Relaxed structures: Pnma GeS(100) on R-3m RbSmO2(10-11)

6 cells of GeS(100) on 4 of RbSmO2(10-11), with [010] along [1-210]; the film is strained by −0.4% and −0.8% in the plane and +0.4% along its normal. The learned potential PET-MAD placed the film on the substrate, for up to three pairs of terminations. DFT then relaxed up to 6 Å on each side of the interface, with the rest of the substrate held and the rest of the film rigid, and the same atoms of each slab alone.

The interface (60 Ge, 48 O, 24 Rb, 60 S and 24 Sm atoms), relaxed in r2SCAN+rVV10:
216
Lattice="-7.1441 0 0 3.572 -13.1695 0 0 0 60.48" pbc="T T F"
Rb -1.782 -8.197 7.388
Rb -3.568 -1.612 7.388
O -0.067 -6.977 9.081
O -3.504 -6.948 9.057
O -5.29 -0.363 9.057
O -1.853 -0.393 9.081
Sm -3.576 -12.582 9.921
Sm -5.362 -5.997 9.921
Sm 0.003 -12.476 10.006
Sm -1.783 -5.891 10.006
O -1.811 -11.172 10.708
O 1.812 -11.194 10.72
O -3.597 -4.587 10.708
O 0.026 -4.609 10.72
Rb -3.584 -9.013 11.015
Rb -5.37 -2.429 11.015
Rb 0.012 -8.993 11.06
Rb -1.774 -2.408 11.06
O -1.788 -6.699 12.008
O 1.791 -6.727 11.964
O -3.574 -0.114 12.008
O 0.005 -0.143 11.964
Sm -1.796 -12.005 12.823
Sm 1.794 -12.007 12.828
Sm -3.582 -5.42 12.823
Sm 0.008 -5.422 12.828
O -0.001 -10.779 13.646
O -1.787 -4.194 13.646
O -3.573 -10.783 13.652
O -5.359 -4.199 13.652
Rb -1.786 -8.523 14.233
Rb 1.786 -8.523 14.233
Rb -3.572 -1.938 14.233
Rb 0 -1.938 14.233
O -1.786 -12.898 14.927
O 1.786 -12.898 14.927
O -3.572 -6.314 14.927
O 0 -6.314 14.927
Sm -3.572 -11.573 15.761
Sm 0 -11.573 15.761
Sm -5.358 -4.988 15.761
Sm -1.786 -4.988 15.761
O -1.786 -10.247 16.595
O 1.786 -10.247 16.595
O -3.572 -3.662 16.595
O 0 -3.662 16.595
Rb -3.572 -8.038 17.289
Rb 0 -8.038 17.289
Rb -5.358 -1.453 17.289
Rb -1.786 -1.453 17.289
O -3.572 -12.414 17.982
O 0 -12.414 17.982
O -5.358 -5.829 17.982
O -1.786 -5.829 17.982
Sm -1.786 -11.088 18.816
Sm 1.786 -11.088 18.816
Sm -3.572 -4.503 18.816
Sm 0 -4.503 18.816
O -3.572 -9.762 19.65
O 0 -9.762 19.65
O -5.358 -3.178 19.65
O -1.786 -3.178 19.65
Rb -1.786 -7.554 20.344
Rb 1.786 -7.554 20.344
Rb -3.572 -0.969 20.344
Rb 0 -0.969 20.344
O 1.785 -11.965 21.006
O -1.789 -11.946 20.994
O -3.577 -5.309 21.048
O 0.02 -5.312 21.048
Sm -3.59 -10.64 21.843
Sm 0.01 -10.653 21.853
Sm -5.35 -4.021 21.857
Sm -1.775 -4.035 21.898
O -1.786 -9.305 22.634
O 1.778 -9.291 22.675
O -3.542 -2.724 22.789
O -0.006 -2.71 22.783
Rb -5.411 -0.467 23.314
Rb -3.611 -7.017 23.449
Rb 0.057 -7.019 23.494
Rb -1.733 -0.416 23.678
O -3.588 -11.479 23.994
O 0.015 -11.517 24.019
O -5.356 -4.8 24.11
O -1.755 -4.809 24.121
Sm -1.815 -10.08 24.735
Sm 1.792 -9.969 24.844
Sm -3.617 -3.516 24.89
Sm 0.089 -3.457 24.898
O -0.061 -8.89 25.439
O -3.526 -8.833 25.399
O -5.308 -2.188 25.469
O -1.787 -2.448 26.091
Rb -0.629 -12.994 26.313
Rb -1.78 -7.066 26.433
Ge -1.718 -1.541 27.671
Ge -1.833 -9.82 28.797
Ge 1.749 -9.815 28.764
Ge -5.396 -5.442 28.758
S -3.644 -2.756 28.82
Ge -5.507 -1.216 28.802
S -0.048 -2.876 28.873
S -3.602 -11.421 28.976
Ge -1.845 -5.323 29.043
S -0.049 -11.408 29.062
S -3.613 -7.008 29.173
S -0.053 -6.98 29.18
S -1.834 -9.258 31.144
S 1.741 -9.287 31.129
S -5.396 -4.745 31.062
S -5.432 -0.607 31.11
S -1.832 -0.496 31.055
Ge -3.615 -3.083 31.248
S -1.859 -4.796 31.281
Ge -0.068 -3.152 31.33
Ge -0.006 -12.182 31.435
Ge -3.673 -12.143 31.373
Ge -3.628 -7.684 31.498
Ge -0.038 -7.685 31.497
Ge -1.834 -10.912 34.059
Ge 1.738 -10.912 34.059
Ge -1.834 -6.522 34.059
Ge 1.738 -6.522 34.059
Ge -5.406 -2.133 34.059
Ge -1.834 -2.133 34.059
S -3.621 -9.313 34.354
S -0.049 -9.313 34.354
S -3.621 -4.923 34.354
S -0.049 -4.923 34.354
S -3.621 -0.533 34.354
S -0.049 -0.533 34.354
S -1.834 -11.508 36.433
S 1.738 -11.508 36.433
S -1.834 -7.118 36.433
S 1.738 -7.118 36.433
S -5.406 -2.728 36.433
S -1.834 -2.728 36.433
Ge -0.048 -13.107 36.727
Ge 3.524 -13.107 36.727
Ge -3.62 -8.717 36.727
Ge -0.048 -8.717 36.727
Ge -3.62 -4.327 36.727
Ge -0.048 -4.327 36.727
Ge -1.831 -9.861 39.342
Ge 1.741 -9.861 39.342
Ge -5.404 -5.471 39.342
Ge -1.831 -5.471 39.342
Ge -5.404 -1.081 39.342
Ge -1.831 -1.081 39.342
S -3.617 -11.46 39.636
S -0.045 -11.46 39.636
S -3.617 -7.07 39.636
S -0.045 -7.07 39.636
S -3.617 -2.68 39.636
S -0.045 -2.68 39.636
S -1.831 -9.265 41.716
S 1.741 -9.265 41.716
S -5.403 -4.875 41.716
S -1.831 -4.875 41.716
S -5.403 -0.486 41.716
S -1.831 -0.486 41.716
Ge -3.617 -12.056 42.01
Ge -0.045 -12.056 42.01
Ge -3.617 -7.666 42.01
Ge -0.045 -7.666 42.01
Ge -3.617 -3.276 42.01
Ge -0.045 -3.276 42.01
Ge -1.834 -10.912 44.625
Ge 1.738 -10.912 44.625
Ge -1.834 -6.522 44.625
Ge 1.738 -6.522 44.625
Ge -5.406 -2.133 44.625
Ge -1.834 -2.133 44.625
S -3.621 -9.313 44.919
S -0.049 -9.313 44.919
S -3.621 -4.923 44.919
S -0.049 -4.923 44.919
S -3.621 -0.533 44.919
S -0.049 -0.533 44.919
S -1.834 -11.508 46.999
S 1.738 -11.508 46.999
S -1.834 -7.118 46.999
S 1.738 -7.118 46.999
S -5.406 -2.728 46.999
S -1.834 -2.728 46.999
Ge -0.048 -13.107 47.293
Ge 3.524 -13.107 47.293
Ge -3.62 -8.717 47.293
Ge -0.048 -8.717 47.293
Ge -3.62 -4.327 47.293
Ge -0.048 -4.327 47.293
Ge -1.831 -9.734 50.039
Ge 1.741 -9.734 50.039
Ge -5.403 -5.345 50.039
Ge -1.831 -5.345 50.039
Ge -5.403 -0.955 50.039
Ge -1.831 -0.955 50.039
S -3.618 -11.337 50.345
S -0.046 -11.337 50.345
S -3.618 -6.947 50.345
S -0.046 -6.947 50.345
S -3.618 -2.557 50.345
S -0.046 -2.557 50.345
S -1.835 -9.13 52.376
S 1.737 -9.13 52.376
S -5.407 -4.74 52.376
S -1.835 -4.74 52.376
S -5.407 -0.351 52.376
S -1.835 -0.351 52.376
Ge -3.624 -11.918 52.693
Ge -0.052 -11.918 52.693
Ge -3.624 -7.528 52.693
Ge -0.052 -7.528 52.693
Ge -3.624 -3.138 52.693
Ge -0.052 -3.138 52.693

The strained slab of Pnma GeS(100) alone (60 Ge and 60 S atoms), relaxed in r2SCAN+rVV10:
120
Lattice="-7.1441 0 0 3.572 -13.1695 0 0 0 38.4" pbc="T T F"
Ge -1.866 -9.884 7.23
Ge 1.706 -9.883 7.23
Ge -5.44 -5.494 7.231
Ge -1.867 -5.492 7.229
Ge -5.439 -1.104 7.23
Ge -1.867 -1.104 7.23
S -3.653 -11.483 7.521
S -0.08 -11.484 7.521
S -3.653 -7.092 7.521
S -0.083 -7.092 7.521
S -3.652 -2.704 7.521
S -0.081 -2.703 7.521
S -1.867 -9.3 9.573
S 1.705 -9.3 9.573
S -5.439 -4.909 9.573
S -1.867 -4.91 9.573
S -5.439 -0.521 9.573
S -1.867 -0.521 9.573
Ge -3.653 -12.088 9.87
Ge -0.08 -12.088 9.87
Ge -3.652 -7.697 9.87
Ge -0.081 -7.697 9.87
Ge -3.652 -3.307 9.87
Ge -0.082 -3.307 9.87
Ge -1.864 -11.061 12.574
Ge 1.708 -11.061 12.574
Ge -1.864 -6.671 12.574
Ge 1.708 -6.671 12.574
Ge -5.436 -2.281 12.574
Ge -1.864 -2.281 12.574
S -3.651 -9.462 12.869
S -0.079 -9.462 12.869
S -3.651 -5.072 12.869
S -0.079 -5.072 12.869
S -3.651 -0.682 12.869
S -0.079 -0.682 12.869
S -1.864 -11.656 14.948
S 1.708 -11.656 14.948
S -1.864 -7.267 14.948
S 1.708 -7.267 14.948
S -5.436 -2.877 14.948
S -1.864 -2.877 14.948
Ge -3.65 -8.866 15.242
Ge -0.078 -8.866 15.242
Ge -3.65 -4.476 15.242
Ge -0.078 -4.476 15.242
Ge -3.65 -0.086 15.242
Ge -0.078 -0.086 15.242
Ge -1.861 -10.009 17.857
Ge 1.711 -10.009 17.857
Ge -5.434 -5.619 17.857
Ge -1.861 -5.619 17.857
Ge -5.434 -1.23 17.857
Ge -1.861 -1.23 17.857
S -3.647 -11.609 18.151
S -0.075 -11.609 18.151
S -3.647 -7.219 18.151
S -0.075 -7.219 18.151
S -3.647 -2.829 18.151
S -0.075 -2.829 18.151
S -1.861 -9.414 20.231
S 1.711 -9.414 20.231
S -5.433 -5.024 20.231
S -1.861 -5.024 20.231
S -5.433 -0.634 20.231
S -1.861 -0.634 20.231
Ge -3.647 -12.204 20.525
Ge -0.075 -12.204 20.525
Ge -3.647 -7.815 20.525
Ge -0.075 -7.815 20.525
Ge -3.647 -3.425 20.525
Ge -0.075 -3.425 20.525
Ge -1.864 -11.061 23.14
Ge 1.708 -11.061 23.14
Ge -1.864 -6.671 23.14
Ge 1.708 -6.671 23.14
Ge -5.436 -2.281 23.14
Ge -1.864 -2.281 23.14
S -3.651 -9.462 23.434
S -0.079 -9.462 23.434
S -3.651 -5.072 23.434
S -0.079 -5.072 23.434
S -3.651 -0.682 23.434
S -0.079 -0.682 23.434
S -1.864 -11.656 25.514
S 1.708 -11.656 25.514
S -1.864 -7.267 25.514
S 1.708 -7.267 25.514
S -5.436 -2.877 25.514
S -1.864 -2.877 25.514
Ge -3.65 -8.866 25.808
Ge -0.078 -8.866 25.808
Ge -3.65 -4.476 25.808
Ge -0.078 -4.476 25.808
Ge -3.65 -0.086 25.808
Ge -0.078 -0.086 25.808
Ge -1.861 -9.883 28.554
Ge 1.711 -9.883 28.554
Ge -5.433 -5.494 28.554
Ge -1.861 -5.494 28.554
Ge -5.433 -1.104 28.554
Ge -1.861 -1.104 28.554
S -3.648 -11.486 28.86
S -0.076 -11.486 28.86
S -3.648 -7.096 28.86
S -0.076 -7.096 28.86
S -3.648 -2.706 28.86
S -0.076 -2.706 28.86
S -1.865 -9.279 30.891
S 1.707 -9.279 30.891
S -5.437 -4.889 30.891
S -1.865 -4.889 30.891
S -5.437 -0.499 30.891
S -1.865 -0.499 30.891
Ge -3.654 -12.067 31.208
Ge -0.082 -12.067 31.208
Ge -3.654 -7.677 31.208
Ge -0.082 -7.677 31.208
Ge -3.654 -3.287 31.208
Ge -0.082 -3.287 31.208
